Relaxed structures from a DFT study of S substituting for Si at the metastable form of the coincidence interface of Si-terminated NiSi2(111) with O-terminated α-quartz SiO2(0001)

They can include metastable forms and reference structures, such as a clean host or a free molecule. Learned potentials proposed many of the starting structures, and made any amorphous part.

A periodic cell (Ni37O48SSi93), relaxed in r2SCAN with the first 33 atoms held:
179
Lattice="9.52 3.2978 0 -7.616 6.5957 0 -0.1649 -0.3403 27.5244" pbc="T T T"
Si -4.725 6.438 22.574
Si 0.007 7.894 22.567
Si -1.216 3.281 22.749
Si 3.422 4.505 22.912
O 3.299 1.285 23.177
O 0.062 6.481 23.345
O -1.65 4.631 23.546
O 7.673 2.518 23.643
O -0.281 2.346 23.702
O 2.869 5.795 23.733
O -5.008 5.403 23.787
O 3.897 3.492 24.135
Si -0.904 5.771 24.498
Si 3.814 1.872 24.638
Si 0.181 2.374 25.287
Si 2.185 5.782 25.254
Si 0.182 8.958 25.283
Si -5.48 5.61 25.359
Si 5.989 5.664 25.499
Ni -1.783 7.681 25.869
Ni 2.107 1.283 26.104
Ni 4.049 4.513 26.11
Ni 0.314 4.602 26.08
Ni -1.708 1.211 26.214
Ni 2.094 7.889 26.163
Ni -3.618 4.494 26.277
Si 0.221 0.179 26.719
Si 5.904 3.304 26.705
Si 3.986 6.716 26.737
Si 2.149 3.438 26.804
Si -1.619 3.474 26.782
Si -3.626 6.698 26.785
Si 0.19 6.78 26.765
Si -1.576 8.146 0.688
Si 2.267 1.614 0.825
Si 4.172 4.84 0.813
Si 0.393 4.907 0.811
Si -1.548 1.606 0.891
Si -3.41 4.931 0.93
Si 2.251 8.202 0.863
Ni 0.357 0.517 1.649
Ni 6.075 3.743 1.602
Ni 0.326 7.106 1.64
Ni 4.176 7.065 1.594
Ni -1.503 3.807 1.672
Ni 2.273 3.804 1.682
Ni -3.461 7.123 1.68
Si 6.085 5.973 2.336
Si 0.377 2.702 2.394
Si 4.166 2.705 2.396
Si -5.366 5.99 2.361
Si -1.554 6.014 2.398
Si 2.245 6.013 2.352
Si 0.361 9.293 2.371
Si 6.054 3.792 3.915
Si 0.314 7.113 3.941
Si 4.14 7.11 3.916
Si 0.331 0.529 3.955
Si -1.557 3.823 3.96
Si 2.249 3.821 3.963
Si -3.481 7.132 3.967
Ni 0.346 2.726 4.732
Ni 4.152 2.734 4.739
Ni 7.958 2.709 4.712
Ni -5.395 6.012 4.707
Ni -1.596 6.021 4.742
Ni 2.227 6.035 4.688
Ni 6.046 6 4.656
Si -1.576 1.621 5.446
Si 2.245 1.624 5.491
Si -3.501 4.898 5.47
Si 0.327 4.938 5.473
Si 4.129 4.936 5.454
Si -1.574 8.227 5.501
Si 2.232 8.213 5.506
Si 7.933 2.72 7.048
Si 2.2 6.049 7.034
Si 6.005 6.02 6.997
Si 0.317 2.75 7.052
Si 4.118 2.747 7.065
Si -5.416 6.04 7.059
Si -1.635 6.055 7.068
Ni -1.603 1.633 7.73
Ni 4.094 4.952 7.747
Ni 2.23 1.654 7.802
Ni -3.554 4.898 7.771
Ni 0.29 4.977 7.763
Ni 2.21 8.215 7.839
Ni -1.6 8.258 7.811
Si 0.319 0.553 8.533
Si -1.619 3.857 8.511
Si 2.179 3.865 8.58
Si 5.999 3.856 8.566
Si -3.486 7.117 8.595
Si 0.263 7.176 8.648
Si 4.091 7.116 8.681
Si -1.565 1.667 10.051
Si 4.055 4.913 10.095
Si 0.18 5.073 10.134
Si -3.585 4.911 10.189
Si 2.179 8.282 10.233
Si 2.298 1.737 10.27
Si -1.737 8.397 10.313
Ni -1.656 3.834 10.73
Ni 0.362 0.604 10.754
Ni 2.048 4.005 10.81
Ni 6.035 4.072 10.791
Ni -3.538 7.055 10.806
Ni 0.196 7.33 10.885
Ni 4.003 7.124 10.983
Ni 4.044 2.788 11.369
Si 0.288 2.786 11.486
Si 7.898 3.015 11.607
Si -5.42 6.089 11.626
Si -3.497 2.854 11.734
Si 2.052 6.057 11.695
Ni 3.984 5.033 12.466
Si -1.412 3.233 13.018
S 0.454 6.783 13.037
Si 3.621 2.953 13.523
Si 8.115 4.139 13.708
Si -0.695 5.218 14.055
Si 4.018 6.419 14.082
O 2.198 2.965 14.397
O -0.1 0.179 14.463
O 4.569 1.979 14.467
O 3.096 7.68 14.531
O -1.885 6.15 14.62
O 6.879 4.189 14.805
O 5.318 6.472 15.06
O 0.424 4.862 15.173
Si -2.603 7.355 15.44
Si 2.255 8.804 15.374
Si 1.539 3.779 15.633
Si 6.297 5.368 15.764
O 0.923 8.145 15.99
O -3.866 6.657 16.152
O -1.961 2.921 16.309
O 2.739 4.628 16.334
O -6.356 6.017 16.591
O -1.613 7.922 16.583
O 0.708 2.818 16.659
O 5.379 4.646 16.874
Si -0.145 8.175 17.201
Si -4.914 6.203 17.281
Si -0.746 3.088 17.373
Si 3.884 4.571 17.488
O 7.479 2.983 17.995
O -0.755 4.585 17.959
O -4.481 4.813 18.012
O 3.717 3.169 18.238
O 0.265 7.002 18.227
O 2.553 0.766 18.381
O 3.689 5.841 18.45
O -1.035 2.053 18.554
Si -0.308 5.721 19.015
Si 4.356 7.148 19.135
Si 3.047 2.057 19.193
Si 7.891 3.995 19.185
O -1.637 6.165 19.817
O 3.166 7.956 19.838
O 1.737 2.674 19.902
O -0.431 0.092 20.048
O 0.894 5.179 19.962
O 6.607 4.312 20.128
O 4.215 1.603 20.2
O -4.062 3.364 20.214
Si 1.129 3.834 20.847
Si 2.364 8.921 20.838
Si -2.453 7.076 20.867
Si 5.921 5.4 21.123
O -0.343 3.492 21.404
O -3.431 6.048 21.668
O -6.082 6.472 21.7
O -1.376 7.928 21.733
O 1.343 7.995 21.675
O 4.631 4.785 21.888
O 2.164 3.982 22.065
O -2.57 2.55 22.275

A periodic cell (Ni37O48SSi93), relaxed in r2SCAN with the first 33 atoms held:
179
Lattice="9.52 3.2978 0 -7.616 6.5957 0 -0.1649 -0.3403 27.5244" pbc="T T T"
Si -4.725 6.438 22.574
Si 0.007 7.894 22.567
Si -1.216 3.281 22.749
Si 3.422 4.505 22.912
O 3.299 1.285 23.177
O 0.062 6.481 23.345
O -1.65 4.631 23.546
O 7.673 2.518 23.643
O -0.281 2.346 23.702
O 2.869 5.795 23.733
O -5.008 5.403 23.787
O 3.897 3.492 24.135
Si -0.904 5.771 24.498
Si 3.814 1.872 24.638
Si 0.181 2.374 25.287
Si 2.185 5.782 25.254
Si 0.182 8.958 25.283
Si -5.48 5.61 25.359
Si 5.989 5.664 25.499
Ni -1.783 7.681 25.869
Ni 2.107 1.283 26.104
Ni 4.049 4.513 26.11
Ni 0.314 4.602 26.08
Ni -1.708 1.211 26.214
Ni 2.094 7.889 26.163
Ni -3.618 4.494 26.277
Si 0.221 0.179 26.719
Si 5.904 3.304 26.705
Si 3.986 6.716 26.737
Si 2.149 3.438 26.804
Si -1.619 3.474 26.782
Si -3.626 6.698 26.785
Si 0.19 6.78 26.765
Si -1.584 8.1 0.694
Si 2.257 1.558 0.83
Si 0.39 4.849 0.817
Si 4.159 4.787 0.819
Si -1.563 1.545 0.894
Si -3.416 4.867 0.936
Si 2.243 8.151 0.868
Ni 6.056 3.681 1.612
Ni 0.318 7.045 1.642
Ni 4.164 7.003 1.608
Ni 0.339 0.46 1.672
Ni -1.512 3.742 1.69
Ni 2.266 3.733 1.706
Ni -3.469 7.054 1.695
Si 0.364 2.635 2.432
Si 4.154 2.629 2.428
Si -5.383 5.923 2.374
Si -1.561 5.947 2.416
Si 2.229 5.941 2.37
Si 6.072 5.903 2.352
Si 0.341 9.223 2.389
Si 6.024 3.68 3.933
Si 0.293 7.004 3.948
Si 4.108 6.996 3.934
Si 0.296 0.431 3.98
Si -1.578 3.714 3.982
Si 2.234 3.695 3.992
Si -3.506 7.009 3.985
Ni -5.44 5.893 4.723
Ni 2.193 5.906 4.711
Ni 6.019 5.881 4.682
Ni 0.3 9.189 4.735
Ni 0.32 2.625 4.797
Ni 4.14 2.59 4.793
Ni -1.607 5.911 4.769
Si -1.602 1.495 5.477
Si 2.217 1.491 5.526
Si -3.525 4.786 5.459
Si 0.296 4.827 5.548
Si 4.098 4.803 5.468
Si 2.182 8.081 5.528
Si -1.588 8.089 5.582
Si 5.972 5.856 7.021
Si 4.106 2.545 7.127
Si 0.281 2.6 7.116
Si -5.48 5.878 7.076
Si -1.664 5.892 7.1
Si 2.151 5.874 7.06
Si 0.264 9.151 7.083
Ni -3.594 4.754 7.743
Ni -1.639 1.467 7.771
Ni 2.186 1.472 7.841
Ni 4.057 4.765 7.758
Ni 0.247 4.837 7.897
Ni 2.131 8.04 7.859
Ni -1.61 8.051 7.953
Si -1.68 3.671 8.508
Si 0.28 0.371 8.572
Si 2.155 3.662 8.613
Si 5.968 3.682 8.589
Si 4.041 6.933 8.587
Si -3.546 6.941 8.655
Si 0.236 7.006 8.85
Si -1.617 1.42 10.134
Si 4.026 4.634 10.094
Si -3.634 4.687 10.105
Si 0.152 4.835 10.272
Si 2.104 8.023 10.277
Si 2.25 1.462 10.365
Si -1.696 8.041 10.542
Ni -1.725 3.622 10.723
Ni 0.295 0.316 10.793
Ni 6.02 3.726 10.821
Ni 4.005 6.886 10.839
Ni 1.993 3.731 10.858
Ni -3.536 6.767 10.909
Ni 0.257 7.001 11.348
Ni 4.017 2.545 11.423
Si 0.179 2.491 11.542
Si 5.961 5.867 11.548
Si -5.479 5.814 11.61
Si 2.125 5.84 11.674
Si 7.875 2.711 11.784
Si -1.736 5.655 11.764
Ni 4.026 4.863 12.411
S -0.629 2.562 13.529
Si -0.252 6.078 13.524
Si 3.706 2.927 13.569
Si 8.234 3.857 13.823
Si 4.066 6.188 14.044
O 2.294 2.983 14.409
O 0.732 5.144 14.459
O 3.029 7.318 14.548
O 1.848 9.667 14.52
O -1.093 6.945 14.596
O 4.682 2.19 14.665
O 7.031 4.135 14.913
O 5.43 6.388 14.891
Si 1.542 4.044 15.366
Si -2.211 7.633 15.534
Si 2.476 8.544 15.47
Si 6.352 5.35 15.754
O -3.287 6.571 16.14
O 2.72 4.824 16.216
O -5.83 5.89 16.284
O -2.054 3.005 16.413
O 0.589 3.242 16.406
O 1.288 8.017 16.417
O 5.334 4.671 16.805
O -1.385 8.244 16.777
Si -4.534 6.299 17.145
Si -0.759 3.35 17.308
Si 3.837 4.787 17.415
Si 0.081 8.338 17.446
O -0.776 4.878 17.833
O 2.736 1.059 17.958
O 7.799 3.241 18.026
O -4.261 5.077 18.189
O 3.735 6.183 18.214
O 3.62 3.52 18.373
O -0.81 2.331 18.564
O 0.238 7.23 18.606
Si 3.129 2.153 19.08
Si -0.268 5.776 19.085
Si 4.332 7.394 19.11
Si -1.502 1.011 19.217
O 3.067 8.235 19.664
O 0.956 5.032 19.852
O 4.335 1.544 19.972
O 1.816 2.52 19.954
O 6.614 4.639 19.971
O -1.562 6.018 20.003
O -0.482 0.374 20.27
O -4.307 3.505 20.332
Si 1.165 3.733 20.819
Si 2.304 9.05 20.835
Si -2.43 7.074 20.851
Si 5.855 5.53 21.108
O -0.311 3.452 21.41
O -3.462 6.092 21.633
O 1.309 8.032 21.613
O -6.098 6.468 21.743
O -1.399 7.956 21.748
O 4.651 4.771 21.892
O 2.182 3.976 22.043
O -2.602 2.627 22.251

A periodic cell (Ni37O48SSi93), relaxed in r2SCAN with the first 33 atoms held:
179
Lattice="9.52 3.2978 0 -7.616 6.5957 0 -0.1649 -0.3403 27.5244" pbc="T T T"
Si -4.725 6.438 22.574
Si 0.007 7.894 22.567
Si -1.216 3.281 22.749
Si 3.422 4.505 22.912
O 3.299 1.285 23.177
O 0.062 6.481 23.345
O -1.65 4.631 23.546
O 7.673 2.518 23.643
O -0.281 2.346 23.702
O 2.869 5.795 23.733
O -5.008 5.403 23.787
O 3.897 3.492 24.135
Si -0.904 5.771 24.498
Si 3.814 1.872 24.638
Si 0.181 2.374 25.287
Si 2.185 5.782 25.254
Si 0.182 8.958 25.283
Si -5.48 5.61 25.359
Si 5.989 5.664 25.499
Ni -1.783 7.681 25.869
Ni 2.107 1.283 26.104
Ni 4.049 4.513 26.11
Ni 0.314 4.602 26.08
Ni -1.708 1.211 26.214
Ni 2.094 7.889 26.163
Ni -3.618 4.494 26.277
Si 0.221 0.179 26.719
Si 5.904 3.304 26.705
Si 3.986 6.716 26.737
Si 2.149 3.438 26.804
Si -1.619 3.474 26.782
Si -3.626 6.698 26.785
Si 0.19 6.78 26.765
Si -1.55 8.122 0.688
Si 2.293 1.584 0.825
Si 4.197 4.809 0.813
Si 0.422 4.876 0.816
Si -1.514 1.574 0.892
Si -3.377 4.896 0.93
Si 2.285 8.173 0.863
Ni 6.107 3.711 1.599
Ni 4.212 7.026 1.602
Ni 0.364 7.075 1.646
Ni 0.389 0.481 1.665
Ni -1.474 3.772 1.683
Ni 2.305 3.765 1.695
Ni -3.425 7.088 1.678
Si 0.409 2.665 2.411
Si 4.205 2.665 2.403
Si 6.12 5.93 2.351
Si -5.329 5.951 2.357
Si -1.515 5.98 2.399
Si 2.28 5.974 2.364
Si 0.393 9.256 2.382
Si 6.107 3.734 3.916
Si 4.197 7.04 3.923
Si 0.375 7.059 3.947
Si 0.386 0.468 3.967
Si -1.5 3.765 3.974
Si 2.305 3.755 3.978
Si -3.419 7.07 3.964
Ni -5.327 5.94 4.698
Ni 6.111 5.927 4.681
Ni -1.526 5.968 4.744
Ni 2.282 5.967 4.708
Ni 0.387 9.248 4.727
Ni 0.399 2.665 4.756
Ni 4.219 2.664 4.752
Si -1.508 1.55 5.491
Si 2.309 1.545 5.476
Si -3.423 4.835 5.464
Si 0.383 4.874 5.499
Si 4.191 4.864 5.462
Si -1.507 8.155 5.533
Si 2.293 8.154 5.493
Si 6.104 5.918 7.022
Si 4.218 2.637 7.083
Si 0.4 2.654 7.082
Si -5.316 5.949 7.05
Si -1.538 5.972 7.081
Si 2.282 5.958 7.053
Si 0.4 9.226 7.067
Ni -1.494 1.529 7.797
Ni 2.32 1.548 7.76
Ni -3.437 4.81 7.756
Ni 4.185 4.848 7.754
Ni 0.365 4.887 7.807
Ni 2.31 8.143 7.8
Ni -1.505 8.149 7.87
Si -1.541 3.744 8.549
Si 2.281 3.741 8.549
Si 0.452 0.439 8.596
Si 6.096 3.766 8.587
Si -3.423 7.005 8.623
Si 4.19 7.033 8.617
Si 0.405 7.098 8.66
Si -1.515 1.51 10.145
Si 4.138 4.716 10.098
Si -3.467 4.756 10.178
Si 0.325 4.924 10.157
Si 2.363 1.545 10.27
Si 2.367 8.17 10.257
Si -1.56 8.198 10.37
Ni 0.4 0.48 10.811
Ni -1.531 3.705 10.777
Ni 2.154 3.841 10.775
Ni 6.089 3.842 10.831
Ni -3.326 6.86 10.836
Ni 4.2 6.905 10.853
Ni 0.411 7.147 10.91
Ni 4.108 2.577 11.462
Si 0.372 2.667 11.548
Si -1.39 5.921 11.647
Si 2.205 5.981 11.604
Si 7.986 2.775 11.715
Si 6.099 5.962 11.733
Ni 4.015 4.888 12.458
S -4.632 7.443 12.524
Si -1.415 3.056 13.079
Si 3.65 2.853 13.643
Si 8.079 4.036 13.751
Si -0.922 5.233 13.875
Si 3.93 6.337 14.018
O 2.951 7.577 14.406
O -0.115 0.126 14.508
O 2.241 2.999 14.481
O 0.55 5.077 14.605
O 4.679 2.085 14.678
O -1.783 6.228 14.807
O 6.867 4.171 14.874
O 5.21 6.433 15.013
Si 2.221 8.705 15.35
Si 1.434 3.996 15.453
Si -2.563 7.4 15.599
Si 6.172 5.34 15.767
O 0.873 8.089 15.992
O -3.863 6.673 16.205
O 2.542 4.83 16.324
O -2.197 2.967 16.415
O 0.459 3.087 16.386
O -6.318 5.846 16.537
O 5.195 4.586 16.801
O -1.63 7.936 16.802
Si -0.876 3.213 17.312
Si -4.928 6.158 17.284
Si -0.113 8.204 17.272
Si 3.712 4.609 17.449
O -0.846 4.71 17.904
O 7.58 3.061 17.974
O -4.461 4.798 18.048
O 3.477 3.185 18.147
O 0.327 7.063 18.327
O 2.442 0.732 18.36
O -0.935 2.136 18.504
O 3.657 5.844 18.475
Si -0.286 5.742 19.019
Si 2.994 2.019 19.152
Si 7.945 4.1 19.161
Si 4.311 7.16 19.152
O 3.109 8.015 19.783
O 0.922 5.082 19.877
O -1.572 6.154 19.892
O 1.739 2.567 19.996
O -0.439 0.189 20.099
O 4.265 1.589 20.054
O 6.622 4.429 20.051
O -4.152 3.407 20.285
Si 1.132 3.792 20.846
Si 2.34 8.96 20.829
Si -2.444 7.104 20.851
Si 5.907 5.426 21.123
O -0.348 3.5 21.407
O -3.444 6.088 21.64
O 1.319 8.008 21.644
O -6.089 6.459 21.713
O -1.398 7.962 21.753
O 4.646 4.75 21.891
O 2.157 4.005 22.063
O -2.574 2.556 22.274

A periodic cell (Ni37O48SSi93), relaxed in r2SCAN with the first 33 atoms held:
179
Lattice="9.52 3.2978 0 -7.616 6.5957 0 -0.1649 -0.3403 27.5244" pbc="T T T"
Si -4.725 6.438 22.574
Si 0.007 7.894 22.567
Si -1.216 3.281 22.749
Si 3.422 4.505 22.912
O 3.299 1.285 23.177
O 0.062 6.481 23.345
O -1.65 4.631 23.546
O 7.673 2.518 23.643
O -0.281 2.346 23.702
O 2.869 5.795 23.733
O -5.008 5.403 23.787
O 3.897 3.492 24.135
Si -0.904 5.771 24.498
Si 3.814 1.872 24.638
Si 0.181 2.374 25.287
Si 2.185 5.782 25.254
Si 0.182 8.958 25.283
Si -5.48 5.61 25.359
Si 5.989 5.664 25.499
Ni -1.783 7.681 25.869
Ni 2.107 1.283 26.104
Ni 4.049 4.513 26.11
Ni 0.314 4.602 26.08
Ni -1.708 1.211 26.214
Ni 2.094 7.889 26.163
Ni -3.618 4.494 26.277
Si 0.221 0.179 26.719
Si 5.904 3.304 26.705
Si 3.986 6.716 26.737
Si 2.149 3.438 26.804
Si -1.619 3.474 26.782
Si -3.626 6.698 26.785
Si 0.19 6.78 26.765
Si -1.544 8.117 0.691
Si 2.298 1.578 0.827
Si 4.199 4.803 0.814
Si 0.422 4.867 0.815
Si -1.52 1.56 0.893
Si -3.374 4.888 0.933
Si 2.284 8.162 0.864
Ni 6.1 3.7 1.615
Ni 4.211 7.022 1.599
Ni 0.39 0.472 1.653
Ni -1.47 3.756 1.679
Ni 2.307 3.759 1.688
Ni -3.419 7.082 1.677
Ni 0.37 7.06 1.651
Si 0.416 2.653 2.407
Si 4.196 2.655 2.419
Si -5.324 5.945 2.358
Si 6.118 5.926 2.352
Si -1.514 5.965 2.4
Si 2.288 5.961 2.37
Si 0.395 9.245 2.377
Si 6.097 3.719 3.933
Si 4.197 7.035 3.924
Si 0.393 0.451 3.958
Si -1.498 3.741 3.968
Si 2.305 3.743 3.974
Si 0.381 7.037 3.953
Si -3.412 7.061 3.966
Ni 0.413 2.64 4.748
Ni -5.316 5.94 4.695
Ni -1.524 5.939 4.74
Ni 2.295 5.945 4.721
Ni 6.098 5.925 4.68
Ni 0.395 9.23 4.718
Ni 4.194 2.647 4.779
Si -1.511 1.541 5.457
Si 2.3 1.524 5.536
Si -3.428 4.823 5.483
Si 0.39 4.846 5.494
Si 4.199 4.846 5.5
Si -1.513 8.138 5.509
Si 2.306 8.14 5.482
Si -5.308 5.931 7.049
Si 6.093 5.914 7.022
Si 0.411 2.632 7.072
Si 4.182 2.618 7.109
Si -1.535 5.949 7.063
Si 2.302 5.925 7.061
Si 0.406 9.217 7.052
Ni -1.506 1.539 7.737
Ni -3.434 4.803 7.802
Ni 4.207 4.822 7.822
Ni 0.377 4.856 7.803
Ni -1.518 8.137 7.818
Ni 2.331 8.119 7.779
Ni 2.285 1.504 7.88
Si -1.518 3.728 8.538
Si 0.38 0.407 8.646
Si 2.285 3.721 8.602
Si 6.135 3.724 8.628
Si -3.403 7.009 8.636
Si 4.197 6.997 8.645
Si 0.395 7.083 8.596
Si -1.479 1.584 10.045
Si 4.211 4.689 10.164
Si -3.459 4.761 10.183
Si 0.34 4.892 10.152
Si 2.341 8.111 10.155
Si -1.63 8.151 10.281
Si 2.359 1.522 10.378
Ni -1.527 3.735 10.792
Ni 2.153 3.808 10.833
Ni 0.404 7.089 10.817
Ni 0.332 0.412 10.925
Ni 6.262 3.807 10.896
Ni -3.426 6.861 10.881
Ni 4.205 6.953 10.919
Ni 4.166 2.628 11.394
Si 0.37 2.641 11.569
Si -1.421 5.978 11.642
Si 2.183 5.958 11.6
Si -5.33 5.891 11.657
Si 6.129 5.94 11.711
S 7.944 2.94 12.191
Ni 4.038 4.934 12.469
Si -1.401 3.122 13.099
Si 3.699 2.925 13.547
Si 8.158 4.215 13.903
Si -0.875 5.28 13.858
Si 3.925 6.413 14.007
O 2.272 2.97 14.395
O 2.912 7.619 14.432
O 4.628 1.959 14.511
O 0.613 5.085 14.547
O -0.066 0.24 14.632
O 6.87 4.246 14.922
O -1.73 6.2 14.866
O 5.204 6.517 15.01
Si 1.465 3.968 15.384
Si 2.21 8.745 15.396
Si -2.58 7.385 15.555
Si 6.158 5.433 15.785
O 0.834 8.142 15.981
O -3.875 6.656 16.175
O 0.453 3.083 16.309
O 2.559 4.786 16.286
O -2.205 3.055 16.423
O -6.325 5.816 16.601
O -1.682 8.017 16.744
O 5.194 4.658 16.809
Si -0.849 3.234 17.284
Si -4.915 6.166 17.295
Si -0.166 8.248 17.252
Si 3.706 4.638 17.442
O -0.778 4.717 17.894
O 7.545 3.094 17.97
O -4.434 4.822 18.077
O 3.514 3.223 18.167
O 2.469 0.772 18.339
O 0.272 7.104 18.307
O 3.613 5.894 18.441
O -0.914 2.14 18.461
Si -0.291 5.771 19.018
Si 7.943 4.128 19.147
Si 4.293 7.183 19.15
Si 3.002 2.052 19.153
O 3.094 8.049 19.768
O 0.912 5.139 19.907
O -1.604 6.157 19.863
O 1.73 2.613 19.964
O 6.626 4.471 20.036
O -0.447 0.213 20.093
O 4.252 1.607 20.076
O -4.195 3.408 20.295
Si 1.126 3.822 20.843
Si -2.453 7.106 20.848
Si 2.33 8.983 20.826
Si 5.898 5.438 21.124
O -0.349 3.506 21.404
O -3.447 6.085 21.636
O 1.315 8.023 21.639
O -6.091 6.471 21.714
O -1.394 7.952 21.744
O 4.65 4.741 21.892
O 2.157 4.009 22.059
O -2.579 2.567 22.271

A periodic cell (Ni37O48SSi93), relaxed in r2SCAN with the first 33 atoms held:
179
Lattice="9.52 3.2978 0 -7.616 6.5957 0 -0.1649 -0.3403 27.5244" pbc="T T T"
Si -4.725 6.438 22.574
Si 0.007 7.894 22.567
Si -1.216 3.281 22.749
Si 3.422 4.505 22.912
O 3.299 1.285 23.177
O 0.062 6.481 23.345
O -1.65 4.631 23.546
O 7.673 2.518 23.643
O -0.281 2.346 23.702
O 2.869 5.795 23.733
O -5.008 5.403 23.787
O 3.897 3.492 24.135
Si -0.904 5.771 24.498
Si 3.814 1.872 24.638
Si 0.181 2.374 25.287
Si 2.185 5.782 25.254
Si 0.182 8.958 25.283
Si -5.48 5.61 25.359
Si 5.989 5.664 25.499
Ni -1.783 7.681 25.869
Ni 2.107 1.283 26.104
Ni 4.049 4.513 26.11
Ni 0.314 4.602 26.08
Ni -1.708 1.211 26.214
Ni 2.094 7.889 26.163
Ni -3.618 4.494 26.277
Si 0.221 0.179 26.719
Si 5.904 3.304 26.705
Si 3.986 6.716 26.737
Si 2.149 3.438 26.804
Si -1.619 3.474 26.782
Si -3.626 6.698 26.785
Si 0.19 6.78 26.765
Si -1.529 8.146 0.686
Si 2.314 1.614 0.822
Si 4.22 4.835 0.814
Si 0.445 4.904 0.813
Si -1.491 1.607 0.891
Si -3.351 4.931 0.931
Si 2.309 8.204 0.861
Ni 6.134 3.74 1.607
Ni 0.393 7.106 1.64
Ni 4.239 7.062 1.6
Ni 0.411 0.518 1.659
Ni -1.446 3.806 1.683
Ni 2.331 3.799 1.695
Ni -3.401 7.127 1.681
Si 6.148 5.966 2.345
Si 0.439 2.701 2.41
Si 4.23 2.706 2.417
Si -5.303 5.992 2.355
Si -1.486 6.02 2.394
Si 2.31 6.01 2.363
Si 0.424 9.289 2.383
Si 6.152 3.786 3.924
Si 0.422 7.116 3.94
Si 4.24 7.103 3.923
Si 0.428 0.53 3.96
Si -1.457 3.823 3.97
Si 2.35 3.817 3.978
Si -3.378 7.138 3.967
Ni -5.286 6.013 4.693
Ni -1.481 6.035 4.733
Ni 2.331 6.032 4.707
Ni 6.152 5.987 4.671
Ni 0.445 9.301 4.732
Ni 0.446 2.728 4.756
Ni 4.258 2.734 4.774
Si -3.382 4.899 5.438
Si -1.464 1.612 5.468
Si 2.352 1.616 5.497
Si 0.432 4.94 5.484
Si 4.24 4.939 5.487
Si -1.458 8.226 5.529
Si 2.35 8.215 5.507
Si -5.256 6.03 7.049
Si 6.171 6.002 7.017
Si 0.467 2.737 7.08
Si 4.274 2.744 7.104
Si 2.343 6.042 7.053
Si -1.467 6.061 7.062
Si 0.471 9.303 7.074
Ni -3.364 4.902 7.713
Ni -1.432 1.603 7.753
Ni 2.378 1.632 7.807
Ni 0.433 4.966 7.784
Ni 4.248 4.965 7.783
Ni 2.391 8.214 7.83
Ni -1.437 8.254 7.861
Si -1.458 3.812 8.531
Si 0.48 0.538 8.584
Si 2.355 3.853 8.563
Si 6.152 3.87 8.599
Si -3.33 7.092 8.563
Si 0.451 7.164 8.633
Si 4.288 7.114 8.666
Si -1.371 1.616 10.128
Si -3.327 4.914 10.092
Si 4.218 4.888 10.204
Si 0.339 5.022 10.155
Si 2.408 8.233 10.225
Si 2.478 1.739 10.286
Si -1.514 8.36 10.438
Ni 0.543 0.535 10.823
Ni -1.492 3.78 10.764
Ni 2.169 3.951 10.768
Ni 6.219 3.993 10.802
Ni -3.303 7.043 10.783
Ni 4.329 7.109 10.927
Ni 0.453 7.263 10.887
Ni 4.21 2.788 11.432
Si -5.215 6.094 11.52
Si 0.484 2.712 11.597
Si 8.061 2.892 11.685
Si -1.394 5.998 11.681
Si 2.203 6.083 11.656
Ni 3.817 4.946 12.532
Si -1.319 3.084 12.98
S -4.429 4.764 13.005
Si 3.639 2.939 13.601
Si 7.983 4.127 13.733
Si -0.912 5.2 13.912
Si 3.808 6.586 14.022
O 2.197 2.925 14.42
O 4.544 1.868 14.473
O -0.277 0.186 14.576
O 2.584 7.52 14.588
O 6.656 4.222 14.715
O 0.556 5.069 14.654
O -1.836 6.095 14.891
O 4.903 6.339 15.217
Si 1.41 3.918 15.441
Si -2.743 7.273 15.529
Si 1.965 8.748 15.451
Si 6.02 5.303 15.758
O -4.099 6.567 16.038
O 0.547 8.28 16.046
O -2.288 2.931 16.304
O 0.381 3.031 16.342
O 2.54 4.664 16.344
O -6.545 5.845 16.64
O -1.933 7.868 16.798
O 5.217 4.445 16.87
Si -0.971 2.963 17.247
Si -5.077 6.134 17.24
Si -0.403 8.005 17.311
Si 3.708 4.548 17.474
O -4.541 4.806 18.013
O 0.12 6.628 17.974
O -1.048 1.627 18.135
O -1.012 4.254 18.199
O 2.427 0.745 18.295
O 3.471 3.191 18.278
O 7.277 2.587 18.404
O 3.637 5.842 18.427
Si -0.371 5.496 19.004
Si 4.252 7.161 19.122
Si 2.974 1.965 19.18
Si 7.82 3.886 19.185
O 3.034 8.013 19.74
O 0.935 5.012 19.846
O -1.549 6.105 19.913
O 1.708 2.47 20.045
O 6.587 4.489 20.044
O 4.238 1.495 20.066
O -0.5 0.197 20.176
O -4.222 3.437 20.283
Si 1.141 3.745 20.848
Si 2.322 8.954 20.832
Si -2.43 7.054 20.862
Si 5.88 5.472 21.118
O -0.347 3.493 21.41
O -3.418 6.057 21.688
O -6.069 6.437 21.687
O -1.391 7.95 21.741
O 1.338 7.986 21.672
O 4.644 4.77 21.902
O 2.166 3.99 22.059
O -2.592 2.593 22.267
